Relaxed structures from a DFT study of a free-standing (101) film of 5 cation layers cut from polar orthorhombic (Pca21) HfO2; polar axis c, bare

They can include metastable forms, forms that only their symmetry keeps from distorting, and reference structures, such as a clean host or a free molecule. Many lattices were held, and may come from another functional. Learned potentials proposed many of the starting structures, and made any amorphous part.

A film (10 Hf and 20 O atoms), relaxed in r2SCAN+rVV10:
30
Lattice="5.0147 0 0 0 7.2581 0 0 0 23.1" pbc="T T F"
O 1.603 1.761 7.007
Hf 2.182 3.508 7.811
O 2.446 5.539 7.828
Hf 1.446 0.124 8.107
O 3.996 2.996 8.14
O 4.96 6.173 8.376
O 0.554 1.194 9.619
O 2.788 0.284 9.663
Hf 3.668 5.598 9.717
O 2.181 3.622 9.762
Hf 3.945 2.223 10.122
O 4.657 4.066 10.633
Hf 1.343 0.316 11.414
O 2.251 5.601 11.435
O 4.605 6.583 11.367
O 2.602 2.019 11.645
Hf 1.359 3.703 11.756
O 0.104 2.002 12.058
O 2.298 0.17 13.247
Hf 3.661 5.726 13.163
O 0.407 4.69 13.344
O 2.733 3.757 13.385
Hf 3.644 1.865 13.749
O 4.745 0.084 14.03
O 4.811 2.736 15.048
O 2.772 5.685 14.967
Hf 1.313 3.991 15.089
Hf 1.389 7.158 15.134
O 2.245 1.786 15.307
O 0.611 5.54 16.093

A film (10 Hf and 20 O atoms), relaxed in r2SCAN+rVV10:
30
Lattice="5.0147 0 0 0 7.2581 0 0 0 22.7" pbc="T T F"
O 1.759 5.857 6.982
O 4.319 2.996 7.258
O 1.739 2.043 7.77
Hf 0.815 4.185 7.754
Hf 0.922 0.143 7.886
O 4.557 5.774 7.967
Hf 3.384 2.423 8.915
O 4.396 0.691 9.191
O 2.254 4.271 9.246
O 1.902 7.1 9.581
O 4.787 3.86 9.722
Hf 3.569 5.903 9.682
O 2.332 2.17 10.784
Hf 1.209 3.782 11.179
O 4.921 6.164 11.168
Hf 1.224 0.504 11.52
O 2.527 5.379 11.532
O 0.1 2.116 11.916
O 2.66 0.426 12.978
Hf 3.879 5.64 13.019
O 0.532 4.444 13.119
O 0.179 0.014 13.454
O 3.053 3.595 13.51
Hf 4.063 1.863 13.785
O 2.891 5.77 14.733
Hf 1.511 4.143 14.814
Hf 1.618 0.101 14.946
O 0.694 2.243 14.93
O 3.128 1.289 15.442
O 0.674 5.687 15.718
